Relaxed structures: P-4m2 InGaAs2(112) [zincblende (110)] on Pnma LaYO3(100)

1 cell of InGaAs2(112) on 1 of LaYO3(100), with [1-10] along [001]; the film is strained by +2.0% and +0.5% in the plane and −0.5% along its normal. The learned potential PET-MAD placed the film on the substrate, for up to three pairs of terminations. DFT then relaxed up to 6 Å on each side of the interface, with the rest of the substrate held and the rest of the film rigid, and the same atoms of each slab alone.

The interface (22 As, 11 Ga, 11 In, 12 La, 36 O and 12 Y atoms), relaxed in r2SCAN+rVV10:
104
Lattice="5.8676 0 0 0 8.4871 0 0 0 53.76" pbc="T T F"
O 5.118 0.135 7.089
O 5.119 4.106 7.091
O 2.282 2.12 7.556
La 5.817 6.365 7.74
Y 3.102 0.098 7.95
La 0.062 2.122 8.043
Y 3.101 4.144 7.951
O 3.574 6.364 8.161
O 1.266 4.877 9.113
O 1.265 7.856 9.11
O 4.008 0.545 9.822
O 4.009 3.692 9.822
O 0.772 2.121 10.5
La 2.799 6.365 10.585
Y 0.029 0.01 10.904
Y 0.031 4.232 10.905
O 5.147 6.366 11.205
La 3.021 2.121 11.265
O 1.808 4.83 12.108
O 1.808 7.901 12.108
O 4.741 0.587 12.789
O 4.741 3.657 12.789
O 2.17 2.122 13.604
La 0.093 6.365 13.665
Y 2.934 0 13.967
Y 2.934 4.244 13.967
La 5.774 2.122 14.269
O 3.697 6.365 14.331
O 1.126 4.83 15.145
O 1.126 7.901 15.145
O 4.06 0.587 15.826
O 4.06 3.657 15.826
O 0.764 2.122 16.641
La 2.841 6.365 16.703
Y 0 0 17.005
Y 0 4.244 17.005
La 3.027 2.122 17.307
O 5.104 6.365 17.368
O 1.808 4.83 18.183
O 1.808 7.901 18.183
O 4.741 0.587 18.864
O 4.741 3.657 18.864
O 2.215 2.115 19.819
Y 2.932 4.251 19.972
La 0.03 6.366 19.967
Y 2.936 8.476 19.975
O 3.577 6.362 20.317
La 5.747 2.128 20.363
O 1.165 4.705 21.251
O 1.231 7.978 21.331
O 4.157 3.693 21.826
O 4.161 0.516 21.854
O 5.243 6.359 22.607
O 0.582 2.112 22.692
La 2.928 6.389 22.668
La 2.83 2.122 22.947
Y 0.036 4.31 23.107
Y 0.034 8.416 23.16
O 2.081 4.49 23.969
O 2.104 8.299 24.096
As 4.409 2.053 25.553
As 4.653 6.558 25.668
In 3.078 4.405 25.843
Ga 2.969 8.411 25.768
In 0 2.187 27.724
As 1.424 8.457 27.695
Ga 5.829 6.452 27.799
As 1.422 4.42 27.852
In 2.935 0.107 29.829
Ga 2.916 4.323 29.833
As 4.346 6.366 29.771
As 4.389 2.305 29.895
As 1.437 4.269 31.814
Ga 5.856 2.229 31.896
In 5.858 6.471 31.899
As 1.435 0.187 31.981
As 4.371 2.18 33.882
Ga 2.922 0.14 33.965
In 2.924 4.381 33.967
As 4.369 6.585 34.049
As 1.437 0.09 35.951
In 5.858 2.292 36.036
Ga 5.856 6.537 36.033
As 1.435 4.496 36.118
As 4.371 6.488 38.02
In 2.924 0.203 38.105
Ga 2.922 4.448 38.102
As 4.369 2.406 38.187
As 1.437 4.399 40.088
Ga 5.856 2.359 40.171
In 5.858 6.601 40.173
As 1.435 0.317 40.255
Ga 2.928 0.267 42.224
As 4.409 2.291 42.188
In 2.948 4.488 42.213
As 4.379 6.71 42.332
As 1.423 0.197 44.215
In 5.842 2.408 44.427
As 1.423 4.615 44.361
Ga 5.846 6.652 44.361
Ga 3.327 4.569 45.883
In 3.343 0.259 45.961
As 4.653 6.53 46.527
As 4.445 2.54 46.68

The strained slab of P-4m2 InGaAs2(112) [zincblende (110)] alone (22 As, 11 Ga and 11 In atoms), relaxed in r2SCAN+rVV10:
44
Lattice="5.8676 0 0 0 8.4871 0 0 0 34.56" pbc="T T F"
As 4.426 2.04 6.641
As 4.65 6.554 6.785
In 3.351 4.336 7.344
Ga 3.323 0.016 7.457
In 5.84 2.19 8.88
Ga 5.832 6.42 8.958
As 1.411 8.458 8.957
As 1.421 4.397 9.091
As 4.368 6.36 10.984
In 2.948 0.103 11.099
As 4.408 2.302 11.117
Ga 2.92 4.317 11.087
Ga 5.852 2.224 13.139
As 1.433 4.264 13.057
In 5.854 6.466 13.142
As 1.431 0.183 13.224
As 4.367 2.175 15.125
Ga 2.918 0.135 15.208
In 2.92 4.377 15.21
As 4.365 6.58 15.293
As 1.433 0.086 17.194
In 5.854 2.288 17.279
Ga 5.852 6.533 17.276
As 1.431 4.491 17.361
In 2.92 0.199 19.348
Ga 2.918 4.444 19.345
As 4.367 6.484 19.263
As 4.365 2.402 19.43
As 1.433 4.394 21.331
Ga 5.852 2.355 21.414
In 5.854 6.596 21.416
As 1.431 0.313 21.498
As 4.406 2.287 23.431
Ga 2.924 0.263 23.467
In 2.944 4.484 23.456
As 4.375 6.705 23.576
As 1.419 0.192 25.459
As 1.419 4.611 25.604
Ga 5.842 6.647 25.605
In 5.838 2.404 25.67
Ga 3.324 4.564 27.126
In 3.339 0.255 27.204
As 4.649 6.526 27.77
As 4.441 2.536 27.923
